Relaxed point defects in WN18 (P-3)

Each is one defect in a periodic cell, named by the atoms that it adds and removes. Nearby atoms may have rearranged, and its site needn't be the most stable one. Unless it was free, the lattice is the bulk crystal's, which may come from another functional.

Zr in place of one W atom (N108W5Zr, charge -2), loosely relaxed in r2SCAN+rVV10:
114
Lattice="9.2773 0 -7.2616 -4.6387 8.0344 -7.2616 4.6387 8.0344 7.2616" pbc="T T T"
N 7.978 4.266 -8.598
N 5.642 6.47 -8.589
N 5.523 9.679 -8.576
N -0.259 6.916 -8.475
N 2.713 7.985 -8.508
N 6.124 12.834 -8.467
N 4.652 4.344 -8.356
N 5.181 5.433 -8.447
N 2.058 8.921 -8.416
N 6.655 9.781 -8.436
N 1.396 9.934 -8.378
N 7.858 9.857 -8.345
W 4.676 2.712 -7.277
W 0.005 5.356 -7.214
Zr 9.282 5.357 -7.236
W 4.644 13.387 -7.231
N -1.434 6.151 -6.158
N 1.414 6.206 -6.158
N 3.159 3.276 -6.06
N 9.254 3.552 -6.061
N 2.623 6.279 -6.104
N 7.733 6.289 -6.068
N -2.098 7.164 -6.114
N 0.231 9.134 -6.065
N 4.135 10.67 -6.096
N 4.696 11.744 -6.143
N 6.042 14.256 -6.148
N 7.252 14.314 -6.097
N 8.171 1.46 -5.967
N 8.696 2.489 -6.028
N 5.867 3.688 -6.017
N 3.759 6.381 -6.009
N 7.089 7.302 -6.032
N -2.753 8.099 -6.028
N 6.458 8.271 -5.97
N 9.539 9.148 -6.011
N 3.634 9.644 -6.002
N 7.826 11.287 -6.033
N 1.229 11.688 -6.037
N 8.39 14.399 -5.999
N 5.399 0.932 -4.958
N 2.735 2.827 -5.017
N 5.799 4.27 -4.962
N 10.074 8.92 -4.953
N 0.824 8.993 -5.017
N -1.947 10.925 -4.958
N 7.388 10.932 -4.963
N 1.142 12.246 -4.969
N 10.356 12.289 -5.021
N 5.888 0.671 -3.951
N 2.291 2.429 -4.035
N 5.79 4.843 -3.966
N 10.571 8.646 -3.955
N 1.387 8.809 -4.031
N -2.44 10.631 -3.963
N 6.921 10.639 -3.955
N 1.123 12.8 -3.962
N 10.234 12.871 -4.037
N 2.515 5.484 -3.388
N -1.374 7.482 -3.389
N 8.187 3.103 -3.201
N 11.765 5.535 -3.209
N 7.874 7.404 -3.211
N 3.64 11.201 -3.24
N 7.032 13.611 -3.245
N 3.248 15.35 -3.245
N -1.211 3.687 -2.382
N 2.044 5.141 -2.385
N -0.837 7.232 -2.392
N 3.563 11.785 -2.252
N 6.564 13.252 -2.257
N 3.794 15.123 -2.258
N 8.156 3.714 -2.228
N 11.253 5.2 -2.237
N 8.419 7.133 -2.237
N 0.857 1.636 -1.337
N 1.595 4.764 -1.338
N 5.638 6.441 -1.305
N -0.283 7.022 -1.35
N 2.792 7.951 -1.325
N 12.04 7.972 -1.298
N 5.558 9.718 -1.258
N 1.016 14.42 -1.257
N 1.984 1.764 -1.19
N 8.059 4.336 -1.194
N 5.155 5.412 -1.169
N 9.008 6.912 -1.202
N 2.121 8.866 -1.185
N 11.387 8.903 -1.163
N 6.696 9.82 -1.158
N 3.419 12.377 -1.207
N 6.123 12.829 -1.213
N 0.527 13.388 -1.162
N 3.19 1.86 -1.092
N 4.614 4.335 -1.083
N 1.437 9.865 -1.096
N 7.903 9.889 -1.111
N 10.722 9.908 -1.077
N -0.024 12.311 -1.121
W 4.591 2.695 -0.018
W 0.011 10.659 -0.021
N 7.835 6.129 1.118
N 4.673 11.746 1.109
N 1.579 6.241 1.195
N 2.779 6.29 1.231
N 7.182 7.151 1.159
N 6.541 8.095 1.247
N 9.51 9.171 1.236
N 3.634 9.635 1.247
N 4.122 10.666 1.156
N 1.255 11.702 1.195
N 3.163 3.244 1.251
N 3.932 6.349 1.294
N 3.476 11.137 3.878

Zr in place of one W atom (N108W5Zr), loosely relaxed in r2SCAN+rVV10:
114
Lattice="9.2773 0 -7.2616 -4.6387 8.0344 -7.2616 4.6387 8.0344 7.2616" pbc="T T T"
N 2.751 8.021 -8.756
N 5.764 6.461 -8.6
N -0.358 6.878 -8.566
N 2.116 8.957 -8.567
N 5.508 9.64 -8.565
N 4.652 4.387 -8.471
N 5.241 5.447 -8.518
N 6.647 9.698 -8.458
N 6.177 12.846 -8.45
N 7.857 9.732 -8.401
N 1.479 9.976 -8.424
W 4.676 13.401 -7.237
N 9.314 3.376 -6.592
N 3.68 6.425 -6.368
N 8.707 2.388 -6.266
N 1.334 6.232 -6.269
N 2.542 6.317 -6.343
N 5.933 3.777 -6.195
N -1.504 6.134 -6.228
N -2.147 7.162 -6.175
N 4.083 10.694 -6.164
N 4.666 11.756 -6.156
N 3.224 3.354 -6.102
N -2.781 8.11 -6.08
N 9.517 9.006 -6.087
N 0.246 9.127 -6.139
N 3.562 9.675 -6.126
N 7.784 11.156 -6.111
N 6.073 14.228 -6.123
N 7.285 14.274 -6.091
N 1.234 11.668 -6.035
N 8.424 14.344 -6.011
N 8.146 1.437 -5.943
N 8.235 5.861 -5.705
N 5.353 0.985 -5.063
N 2.694 2.901 -5.115
N 10.184 8.802 -5.099
N 0.814 8.922 -5.09
N -1.956 10.896 -5.082
N 10.365 12.195 -5.055
N 5.736 4.084 -5.038
N 7.324 10.876 -5.029
N 1.16 12.2 -4.953
N 7.837 5.938 -4.671
N 5.579 7.957 -4.644
N 2.145 2.518 -4.179
N 10.798 8.558 -4.159
N 1.342 8.666 -4.101
N -2.445 10.584 -4.09
N 10.312 12.805 -4.081
N 5.768 0.696 -4.031
N 6.828 10.661 -4.014
N 5.595 4.416 -3.947
N 1.152 12.732 -3.934
N 4.845 7.953 -3.81
N 2.856 5.521 -3.68
N -1.361 7.426 -3.368
N 8.377 3.316 -3.348
N 3.609 11.092 -3.282
N 7.053 13.578 -3.293
N 3.154 15.373 -3.323
N 11.747 5.489 -3.248
N -1.178 3.483 -3.125
N 8.149 7.988 -3.05
N 2.348 5.117 -2.733
N -0.888 7.044 -2.391
N 8.277 3.828 -2.323
N 3.523 11.695 -2.307
N 6.55 13.236 -2.318
N 3.696 15.115 -2.343
N -0.856 3.93 -2.16
N 11.268 5.179 -2.25
N 8.597 7.439 -2.142
N 1.838 4.663 -1.738
N 1.003 1.465 -1.538
N 2.115 1.67 -1.351
N 5.802 6.419 -1.354
N -0.404 6.678 -1.347
N 2.734 7.833 -1.342
N 12.029 8.021 -1.303
N 5.485 9.702 -1.279
N 3.377 12.305 -1.273
N 6.069 12.828 -1.286
N 0.953 14.347 -1.306
N 3.306 1.849 -1.22
N 8.119 4.355 -1.246
N 5.271 5.415 -1.192
N 9.107 6.953 -1.166
N 2.09 8.774 -1.225
N 11.368 8.953 -1.248
N 1.433 9.791 -1.157
N 6.615 9.868 -1.189
N 10.689 9.961 -1.246
N 0.493 13.303 -1.201
N 4.682 4.366 -1.085
N 7.815 10.001 -1.148
N -0.031 12.213 -1.15
Zr 0.498 5.152 -0.274
W 4.664 2.693 -0.074
W -0.006 10.568 -0.076
W 9.278 10.787 -0.136
W 4.567 13.374 -0.056
N 1.808 6.09 1
N 3.148 3.229 1.125
N 7.851 6.146 1.081
N 7.228 7.187 1.098
N 9.545 9.246 1.097
N 4.637 11.764 1.075
N 2.979 6.281 1.225
N 6.615 8.152 1.159
N 4.124 10.668 1.151
N 1.212 11.574 1.177
N 3.675 9.62 1.273
N 4.087 6.474 1.458

Zr in place of one W atom (N108W5Zr, charge +2), loosely relaxed in r2SCAN+rVV10:
114
Lattice="9.2773 0 -7.2616 -4.6387 8.0344 -7.2616 4.6387 8.0344 7.2616" pbc="T T T"
N 5.53 6.386 -8.695
N 5.112 5.33 -8.563
N 4.649 4.208 -8.499
N -0.328 6.824 -8.506
N 2.623 7.867 -8.538
N 5.49 9.593 -8.518
N 6.618 9.795 -8.491
N 7.814 9.986 -8.523
N 6.11 12.762 -8.451
N 1.955 8.787 -8.39
N 1.286 9.79 -8.298
N 8.382 4.796 -7.757
W 4.608 13.341 -7.242
N -1.596 6.035 -6.262
N -2.247 7.061 -6.297
N 7.199 7.253 -6.285
N -2.886 8.009 -6.285
N 9.467 8.821 -6.35
N 5.817 3.688 -6.159
N 6.02 14.219 -6.172
N 3.1 3.263 -6.144
N 1.262 6.159 -6.129
N 2.47 6.221 -6.086
N 4.094 10.655 -6.098
N 7.834 11.12 -6.096
N 4.653 11.733 -6.124
N 7.232 14.231 -6.131
N 8.168 1.438 -5.972
N 3.614 6.286 -5.995
N -0.01 9.144 -6.01
N 3.599 9.625 -6.023
N 1.137 11.614 -6.037
N 8.374 14.283 -6.043
N 8.978 2.198 -5.946
N 6.262 7.731 -5.929
N 9.904 8.921 -5.199
N 2.725 3.424 -5.068
N 5.725 4.215 -5.074
N 9.102 5.331 -5.087
N -2.092 10.934 -5.071
N 5.436 0.897 -5.039
N 0.674 8.898 -5.043
N 7.4 10.732 -5.034
N 10.399 12.076 -5.03
N 1.178 12.083 -4.925
N 5.701 4.752 -4.056
N 9.234 4.788 -4.127
N 1.302 8.611 -4.123
N 10.322 9.012 -4.14
N -2.56 10.585 -4.081
N 5.861 0.605 -4.017
N 2.16 3.519 -3.987
N 6.928 10.403 -4.039
N 10.375 12.653 -4.041
N 1.28 12.559 -3.885
N -1.633 7.529 -3.602
N 2.537 4.718 -3.343
N 3.783 11.023 -3.257
N 6.98 13.423 -3.273
N 3.273 15.485 -3.265
N 11.814 5.48 -3.154
N 7.877 7.397 -3.248
N 7.815 2.763 -2.949
N -0.956 3.894 -2.685
N -0.991 7.452 -2.655
N 1.905 4.91 -2.298
N 8.431 7.104 -2.28
N 3.632 11.641 -2.301
N 6.526 13.123 -2.26
N 3.772 15.146 -2.286
N 11.281 5.14 -2.191
N 7.945 3.5 -2.076
N -0.314 7.408 -1.653
N 0.808 1.693 -1.555
N -0.944 4.344 -1.623
N 12.166 7.982 -1.498
N 2.848 8.12 -1.488
N 0.936 14.521 -1.543
N 1.931 1.8 -1.34
N 1.592 5.328 -1.276
N 9.031 6.859 -1.263
N 11.521 8.91 -1.338
N 2.144 9.014 -1.346
N 5.614 9.598 -1.253
N 1.411 9.973 -1.254
N 3.41 12.27 -1.289
N 0.492 13.494 -1.308
N 3.129 1.876 -1.181
N 8.016 4.295 -1.172
N 5.689 6.393 -1.243
N 6.747 9.712 -1.156
N 10.869 9.932 -1.23
N 6.102 12.773 -1.18
N 4.599 4.307 -1.102
N 5.176 5.372 -1.145
N 7.959 9.788 -1.106
N -0.035 12.42 -1.12
W 9.432 10.611 -0.18
W -0.022 10.749 -0.184
W 4.52 2.663 -0.021
W 4.542 13.305 -0.013
Zr 0.16 6.55 0.113
N 2.998 3.3 1.14
N 7.84 6.177 1.087
N 1.958 6.608 1.098
N 9.601 9.168 1.128
N 4.596 11.68 1.099
N 7.266 7.239 1.185
N 4.091 10.586 1.228
N 1.215 11.481 1.175
N 3.138 6.473 1.308
N 6.701 8.225 1.333
N 3.649 9.541 1.397
N 4.259 6.363 1.53

Zr in place of one W atom (N108W5Zr, charge -1, atomic moments summing to 0.7 μB), loosely relaxed in r2SCAN+rVV10:
114
Lattice="9.2773 0 -7.2616 -4.6387 8.0344 -7.2616 4.6387 8.0344 7.2616" pbc="T T T"
N 8.007 4.312 -8.625
N 5.636 6.467 -8.58
N 5.524 9.682 -8.57
N -0.265 6.909 -8.475
N 2.726 7.987 -8.516
N 6.125 12.826 -8.469
N 4.643 4.34 -8.358
N 5.171 5.43 -8.443
N 2.066 8.918 -8.419
N 6.657 9.78 -8.437
N 7.863 9.848 -8.353
N 1.398 9.927 -8.371
W 4.671 2.706 -7.276
W 0.006 5.348 -7.232
W 4.641 13.385 -7.236
Zr 9.255 5.356 -7.132
N -1.434 6.146 -6.163
N 1.408 6.205 -6.162
N 6.047 14.249 -6.153
N 3.167 3.277 -6.053
N 9.222 3.539 -6.071
N 2.617 6.282 -6.111
N 7.737 6.315 -6.057
N -2.101 7.158 -6.123
N 0.225 9.145 -6.06
N 4.126 10.678 -6.1
N 4.69 11.75 -6.147
N 7.257 14.304 -6.099
N 8.683 2.466 -6.015
N 5.877 3.691 -6.031
N 3.752 6.387 -6.013
N 7.078 7.319 -6.003
N -2.757 8.091 -6.037
N 9.538 9.138 -6.026
N 3.621 9.655 -6.004
N 7.822 11.281 -6.039
N 1.225 11.695 -6.041
N 8.394 14.388 -5.999
N 8.18 1.432 -5.93
N 6.435 8.273 -5.922
N 5.403 0.93 -4.963
N 2.732 2.839 -5.012
N 5.794 4.274 -4.975
N 10.082 8.924 -4.969
N 0.813 8.989 -5.014
N -1.954 10.914 -4.97
N 7.385 10.933 -4.967
N 1.146 12.249 -4.969
N 10.367 12.28 -5.017
N 5.888 0.667 -3.954
N 2.278 2.457 -4.029
N 5.774 4.848 -3.979
N 10.588 8.658 -3.97
N 1.366 8.79 -4.028
N -2.442 10.608 -3.975
N 6.919 10.642 -3.956
N 1.131 12.8 -3.959
N 10.262 12.861 -4.031
N 2.487 5.476 -3.355
N -1.373 7.457 -3.406
N 8.174 3.105 -3.202
N 11.769 5.529 -3.211
N 7.882 7.413 -3.207
N 3.635 11.192 -3.243
N 7.046 13.618 -3.246
N 3.247 15.352 -3.245
N -1.185 3.721 -2.401
N -0.846 7.2 -2.405
N 2.017 5.145 -2.347
N 3.562 11.777 -2.257
N 6.576 13.257 -2.261
N 3.792 15.123 -2.259
N 8.145 3.718 -2.229
N 11.255 5.193 -2.238
N 8.428 7.137 -2.234
N -0.295 6.971 -1.367
N 0.863 1.64 -1.325
N 1.574 4.776 -1.298
N 5.641 6.434 -1.301
N 2.787 7.959 -1.316
N 12.037 7.973 -1.296
N 5.557 9.707 -1.27
N 1.007 14.426 -1.266
N 1.993 1.762 -1.184
N 8.051 4.342 -1.196
N 5.154 5.405 -1.172
N 9.018 6.912 -1.2
N 2.116 8.878 -1.182
N 11.388 8.908 -1.166
N 6.692 9.816 -1.161
N 3.425 12.369 -1.211
N 6.129 12.836 -1.219
N 0.525 13.392 -1.164
N 3.199 1.852 -1.094
N 4.606 4.329 -1.092
N 1.432 9.876 -1.099
N 7.899 9.893 -1.103
N 10.732 9.923 -1.087
N -0.02 12.312 -1.112
W 4.604 2.702 -0.017
W 0 10.669 -0.017
N 7.84 6.138 1.115
N 4.13 10.663 1.146
N 4.678 11.744 1.107
N 3.151 3.248 1.239
N 1.614 6.224 1.163
N 2.812 6.292 1.23
N 7.19 7.16 1.157
N 6.551 8.105 1.246
N 9.521 9.173 1.227
N 3.643 9.631 1.238
N 1.25 11.691 1.2
N 3.958 6.374 1.325
N 3.494 11.172 3.859

Zr in place of one W atom (N108W5Zr, charge +1, atomic moments summing to 0.7 μB), loosely relaxed in r2SCAN+rVV10:
114
Lattice="9.2773 0 -7.2616 -4.6387 8.0344 -7.2616 4.6387 8.0344 7.2616" pbc="T T T"
N 5.678 6.393 -8.721
N 5.164 5.38 -8.56
N 2.676 7.837 -8.6
N 5.477 9.59 -8.552
N 4.592 4.32 -8.451
N -0.321 6.852 -8.497
N 6.603 9.798 -8.506
N 7.798 9.995 -8.521
N 6.082 12.77 -8.478
N 1.984 8.735 -8.429
N 1.289 9.717 -8.316
N 8.503 4.757 -7.831
W 4.579 13.318 -7.253
N 9.511 8.831 -6.377
N -2.216 7.062 -6.275
N 7.292 7.194 -6.318
N -2.887 7.988 -6.276
N -1.531 6.06 -6.217
N 1.349 6.169 -6.187
N 4.652 11.682 -6.155
N 5.979 14.18 -6.177
N 3.163 3.215 -6.123
N 5.873 3.758 -6.129
N 2.559 6.22 -6.146
N 3.698 6.296 -6.058
N 4.107 10.599 -6.111
N 7.825 11.097 -6.074
N 1.173 11.573 -6.07
N 7.188 14.229 -6.137
N 6.352 7.682 -5.983
N 0.014 9.102 -5.998
N 3.629 9.562 -6.019
N 8.328 14.315 -6.046
N 8.145 1.448 -5.942
N 8.962 2.198 -5.889
N 9.893 8.941 -5.207
N 2.7 2.868 -5.064
N 5.819 4.337 -5.072
N 9.198 5.303 -5.145
N 7.326 10.658 -5.062
N -2.049 10.963 -5.06
N 5.418 0.878 -5.036
N 0.712 8.874 -5.038
N 10.343 12.125 -5.044
N 1.122 11.985 -4.934
N 9.234 4.799 -4.157
N 2.206 2.59 -4.062
N 5.833 4.913 -4.074
N 1.354 8.603 -4.122
N 10.259 9.043 -4.13
N 6.796 10.292 -4.11
N -2.534 10.662 -4.06
N 10.269 12.719 -4.068
N 5.854 0.547 -4.025
N 1.127 12.409 -3.866
N -1.622 7.645 -3.585
N 2.403 5.329 -3.376
N 7.874 7.396 -3.255
N 3.754 11.116 -3.27
N 6.984 13.31 -3.335
N 3.246 15.365 -3.281
N 11.807 5.545 -3.145
N 7.811 2.746 -2.983
N -1.153 3.862 -2.726
N -0.96 7.519 -2.657
N 2.023 5.363 -2.283
N 8.395 7.1 -2.271
N 3.612 11.708 -2.295
N 6.517 13.069 -2.311
N 3.763 15.101 -2.289
N 11.263 5.178 -2.199
N 7.932 3.475 -2.101
N -0.968 4.32 -1.683
N -0.264 7.423 -1.674
N 2.892 8.229 -1.453
N 0.903 14.535 -1.542
N 0.768 1.798 -1.423
N 12.032 8.017 -1.406
N 1.901 1.826 -1.255
N 5.622 6.355 -1.256
N 11.4 8.962 -1.268
N 2.161 9.104 -1.338
N 1.399 10.043 -1.272
N 3.401 12.302 -1.261
N 0.451 13.514 -1.294
N 4.625 4.222 -1.151
N 7.992 4.256 -1.185
N 5.155 5.312 -1.176
N 8.958 6.849 -1.235
N 5.563 9.666 -1.211
N 6.702 9.773 -1.171
N 7.913 9.853 -1.17
N 10.757 9.984 -1.168
N 6.088 12.778 -1.219
N 3.107 1.816 -1.135
N 1.699 5.364 -1.123
N -0.086 12.448 -1.086
W -0.045 10.762 -0.165
W 9.302 10.726 -0.081
W 4.533 2.596 -0.042
W 4.592 13.335 -0.006
Zr 0.324 6.552 0.062
N 3.051 3.289 1.144
N 7.802 6.1 1.094
N 9.594 9.185 1.143
N 4.623 11.721 1.116
N 2.048 6.712 1.183
N 7.234 7.17 1.16
N 1.204 11.512 1.175
N 6.672 8.16 1.272
N 4.127 10.633 1.298
N 3.22 6.5 1.366
N 3.694 9.593 1.518
N 4.336 6.319 1.565

Ga in place of one N atom (GaN107W6), loosely relaxed in r2SCAN+rVV10:
114
Lattice="9.2773 0 -7.2616 -4.6387 8.0344 -7.2616 4.6387 8.0344 7.2616" pbc="T T T"
N 5.721 5.196 -11.374
Ga 4.798 7.543 -11.205
N 5.584 6.45 -8.573
N -0.168 6.921 -8.575
N 2.791 8.009 -8.563
N 5.51 9.735 -8.644
N 6.636 9.877 -8.471
N 8.013 4.414 -8.447
N 5.167 5.388 -8.412
N 2.068 8.889 -8.421
N 7.837 9.976 -8.363
N 6.237 12.913 -8.447
N 4.678 4.292 -8.314
N 1.337 9.846 -8.334
W 0.096 5.393 -7.316
W 9.226 10.81 -7.259
W 4.665 13.382 -7.261
W 4.682 2.651 -7.212
W 9.237 5.449 -7.234
W -0.078 10.673 -7.244
N 4.579 11.68 -6.337
N -1.332 6.21 -6.202
N 1.492 6.261 -6.24
N 7.785 6.253 -6.173
N 4.036 10.608 -6.197
N 9.272 3.839 -6.087
N 2.697 6.308 -6.128
N -2.1 7.115 -6.06
N 7.128 7.27 -6.125
N 1.177 11.716 -6.07
N 5.999 14.226 -6.055
N 3.201 3.219 -5.994
N 5.902 3.643 -5.962
N 3.829 6.389 -5.972
N 6.482 8.211 -6.026
N 0.172 9.154 -5.963
N 9.507 9.28 -6
N 3.565 9.581 -6.006
N 7.77 11.388 -6.014
N 7.189 14.379 -6.014
N 8.787 2.747 -5.93
N 8.319 14.591 -5.876
N -2.879 7.946 -5.845
N 8.367 1.694 -5.725
N 5.51 0.871 -4.951
N 5.771 4.296 -4.952
N 10.078 9.067 -4.955
N -2.042 10.849 -5.001
N 7.279 11.009 -4.976
N 1.086 12.304 -5.016
N 10.398 12.543 -5.048
N 2.725 2.858 -4.941
N 0.751 8.945 -4.922
N -2.565 10.453 -4.054
N 6.072 0.611 -3.979
N 5.703 4.937 -3.999
N 10.605 8.803 -3.969
N 6.768 10.692 -3.994
N 1.05 12.882 -4.023
N 2.226 2.565 -3.948
N 1.286 8.683 -3.938
N -1.152 3.327 -3.276
N 11.67 5.447 -3.334
N 2.374 5.553 -3.261
N 7.904 7.444 -3.299
N 3.554 11.22 -3.306
N 3.303 15.394 -3.317
N -1.497 7.444 -3.216
N 7.311 13.631 -3.207
N 7.779 3.743 -2.332
N -1.177 3.868 -2.261
N 1.89 5.243 -2.264
N 11.244 5.17 -2.297
N 8.424 7.109 -2.329
N 3.563 11.811 -2.318
N 6.762 13.264 -2.261
N 3.863 15.153 -2.342
N -0.92 7.199 -2.248
N 8.15 4.325 -1.441
N 5.637 6.328 -1.276
N 8.984 6.825 -1.297
N 12.054 7.926 -1.266
N 5.589 9.685 -1.278
N 3.51 12.407 -1.268
N 6.237 12.826 -1.27
N 1.038 14.543 -1.282
N 0.776 1.705 -1.182
N 1.429 4.871 -1.209
N 5.113 5.314 -1.176
N -0.293 7.007 -1.237
N 2.73 8.084 -1.232
N 1.916 1.756 -1.078
N 4.534 4.249 -1.126
N 11.422 8.87 -1.112
N 2.068 9.014 -1.125
N 6.723 9.783 -1.147
N 7.931 9.847 -1.06
N 1.396 10.02 -1.067
N -0.039 12.46 -1.053
N 0.531 13.525 -1.143
N 3.126 1.773 -1.016
N 10.779 9.892 -1.009
N 7.827 6.163 1.071
N 1.366 6.312 1.088
N 4.168 10.744 1.146
N 4.744 11.806 1.055
N 2.576 6.353 1.168
N 7.155 7.159 1.155
N 3.104 3.273 1.266
N 3.713 6.425 1.29
N 6.498 8.101 1.28
N 9.548 9.113 1.286
N 3.651 9.729 1.285
N 1.236 11.838 1.256

Ga in place of one N atom (GaN107W6, charge +2), loosely relaxed in r2SCAN+rVV10:
114
Lattice="9.2773 0 -7.2616 -4.6387 8.0344 -7.2616 4.6387 8.0344 7.2616" pbc="T T T"
N 5.803 5.199 -11.336
Ga 5.258 7.675 -10.799
N 5.557 6.428 -8.57
N -0.159 6.916 -8.586
N 5.547 9.687 -8.634
N 7.998 4.412 -8.456
N 2.817 8.016 -8.548
N 6.142 12.83 -8.485
N 5.127 5.369 -8.415
N 2.08 8.886 -8.425
N 1.335 9.835 -8.361
N 6.668 9.871 -8.443
N 4.634 4.281 -8.309
N 7.857 10.012 -8.319
W 0.1 5.383 -7.322
W 9.207 5.427 -7.24
W 9.262 10.856 -7.233
W 4.765 13.435 -7.197
N 1.508 6.238 -6.271
N 4.662 11.726 -6.312
N -1.319 6.221 -6.227
N 7.777 6.249 -6.198
N 4.092 10.661 -6.176
N 9.267 3.836 -6.102
N 2.711 6.295 -6.139
N -2.051 7.161 -6.096
N 7.127 7.271 -6.13
N 1.177 11.731 -6.128
N 6.062 14.262 -6.068
N 3.175 3.2 -5.983
N 5.876 3.62 -5.981
N 3.84 6.386 -5.967
N 6.489 8.215 -6.011
N 0.18 9.162 -5.99
N 9.539 9.336 -5.984
N 3.603 9.646 -5.987
N 7.803 11.436 -5.984
N 7.269 14.399 -6.034
N 8.778 2.743 -5.938
N -2.793 8.023 -5.896
N 8.391 14.584 -5.922
N 8.362 1.694 -5.721
N 1.04 12.293 -5.061
N 5.788 4.276 -4.969
N -2.03 10.881 -5.014
N 7.338 10.993 -4.956
N 10.451 12.569 -5.023
N 5.476 0.884 -4.943
N 2.679 2.826 -4.943
N 0.736 8.956 -4.936
N 10.093 9.059 -4.945
N -2.552 10.522 -4.05
N 0.956 12.848 -4.059
N 6.041 0.659 -3.967
N 2.165 2.511 -3.965
N 5.768 4.918 -4.015
N 10.603 8.733 -3.968
N 6.855 10.614 -3.984
N 1.248 8.697 -3.94
N 11.623 5.493 -3.316
N 2.359 5.553 -3.29
N 3.561 11.3 -3.345
N 3.293 15.392 -3.314
N -1.172 3.245 -3.243
N 7.921 7.406 -3.235
N -1.608 7.525 -3.165
N 7.306 13.594 -3.224
N 7.712 3.656 -2.333
N 11.196 5.178 -2.303
N 1.864 5.264 -2.294
N 8.455 7.101 -2.267
N 3.555 11.851 -2.336
N 6.746 13.23 -2.285
N 3.863 15.148 -2.347
N -1.194 3.821 -2.249
N -1.007 7.244 -2.211
N 8.075 4.267 -1.478
N 5.637 6.301 -1.254
N 2.694 8.102 -1.271
N 5.55 9.676 -1.284
N 3.491 12.405 -1.262
N 6.206 12.8 -1.297
N 1.067 14.567 -1.288
N 0.756 1.715 -1.182
N 4.507 4.233 -1.158
N 1.391 4.917 -1.235
N 5.096 5.293 -1.182
N 9.04 6.853 -1.233
N -0.353 7.019 -1.238
N 12.037 7.934 -1.232
N 1.896 1.76 -1.088
N 11.391 8.872 -1.097
N 2.049 9.038 -1.14
N 6.682 9.771 -1.142
N 1.394 10.057 -1.056
N 0.548 13.557 -1.137
N 3.108 1.77 -1.029
N 7.892 9.83 -1.043
N 10.729 9.88 -1.009
N -0.041 12.502 -1.027
W 4.556 2.615 -0.023
W 9.282 10.67 0.051
N 7.902 6.103 1.079
N 1.333 6.316 1.071
N 2.545 6.366 1.126
N 7.171 7.075 1.137
N 4.144 10.751 1.147
N 4.733 11.809 1.059
N 3.111 3.27 1.237
N 3.682 6.441 1.233
N 6.471 7.97 1.262
N 9.512 9.088 1.283
N 3.625 9.739 1.279
N 1.253 11.884 1.26

Ga in place of one N atom (GaN107W6, charge +4), loosely relaxed in r2SCAN+rVV10:
114
Lattice="9.2773 0 -7.2616 -4.6387 8.0344 -7.2616 4.6387 8.0344 7.2616" pbc="T T T"
N 1.528 8.468 -11.18
N 6.556 10.732 -11.21
Ga 2.964 7.238 -10.44
N 4.636 6.451 -9.531
N 4.646 5.42 -8.978
N 2.72 8.13 -8.715
N 5.47 9.628 -8.665
N 6.28 12.809 -8.696
N 4.692 4.371 -8.457
N 8.004 4.523 -8.528
N 1.997 9.039 -8.506
N 6.6 9.767 -8.505
N -0.294 6.864 -8.373
N 7.795 9.874 -8.396
N 1.345 9.971 -8.261
W 4.951 13.377 -7.378
W 4.831 2.788 -7.227
W -0.208 5.371 -7.049
N 4.853 11.694 -6.472
N 7.88 6.321 -6.259
N 6.383 14.238 -6.337
N 9.309 3.885 -6.19
N 1.304 6.196 -6.155
N 2.516 6.266 -6.209
N 3.656 6.375 -6.206
N 7.149 7.286 -6.19
N 4.217 10.68 -6.236
N 6.436 8.175 -6.055
N 9.509 9.164 -6.08
N 7.878 11.359 -6.081
N 3.348 3.189 -5.994
N 5.952 3.873 -6.043
N -1.586 6.198 -6.008
N -2.261 7.208 -5.974
N 3.67 9.713 -5.977
N 1.103 11.801 -5.99
N 8.767 2.848 -5.912
N -2.928 8.131 -5.883
N 0.096 9.247 -5.93
N 7.343 14.51 -5.724
N 8.297 1.849 -5.583
N 10.448 12.153 -5.129
N 8.264 14.842 -5.076
N 2.782 2.769 -5.005
N 5.837 4.534 -5.03
N 0.787 8.967 -4.968
N 10.046 8.988 -5.009
N 7.512 10.99 -4.985
N 5.691 0.804 -4.928
N -2.163 11.044 -4.9
N 1.171 12.412 -4.945
N 2.213 2.417 -4.074
N 5.787 5.163 -4.074
N 1.406 8.641 -4.061
N 10.346 12.66 -4.101
N 10.547 8.757 -3.999
N 1.276 13.013 -3.972
N 7.113 10.683 -3.95
N 2.461 5.425 -3.37
N -1.104 3.157 -3.184
N -1.501 7.541 -3.231
N 7.921 7.469 -3.238
N 3.698 11.296 -3.194
N 3.319 15.42 -3.175
N 6.525 13.649 -3.148
N 11.38 5.259 -2.456
N 7.729 3.732 -2.362
N 1.939 5.163 -2.38
N -1.154 3.833 -2.256
N 8.511 7.117 -2.322
N -0.876 7.266 -2.306
N 3.583 11.831 -2.184
N 3.799 15.13 -2.174
N 6.321 13.146 -2.094
N 8.217 4.29 -1.533
N 2.92 8.052 -1.391
N 0.758 1.605 -1.294
N 1.441 4.843 -1.325
N 9.163 6.807 -1.341
N -0.196 7.04 -1.331
N 12.127 7.997 -1.252
N 2.171 8.909 -1.265
N 5.843 6.26 -1.212
N 5.793 9.622 -1.225
N 1.396 9.841 -1.199
N -0.042 12.318 -1.185
N 1.875 1.756 -1.105
N 4.499 4.327 -1.053
N 5.203 5.315 -1.118
N 11.53 8.956 -1.072
N 6.923 9.758 -1.107
N 3.396 12.37 -1.113
N 6.095 12.633 -1.07
N 0.495 13.406 -1.134
N 0.976 14.447 -1.142
N 8.135 9.867 -1.038
N 3.069 1.894 -0.922
N 10.921 9.997 -0.927
W 0.025 5.496 -0.082
W 0.004 10.653 -0.114
W 4.419 2.767 0.158
N 8.175 6.051 1.035
N 1.465 6.328 0.961
N 2.674 6.375 1.043
N 1.329 11.651 1.046
N 7.455 7.032 1.128
N 3.809 6.449 1.18
N 6.757 7.925 1.275
N 3.777 9.555 1.345
N 4.133 10.639 1.274
N 4.53 11.789 1.263
N 3.018 3.4 1.352
N 9.763 9.177 1.366
N 2.559 5.681 3.847
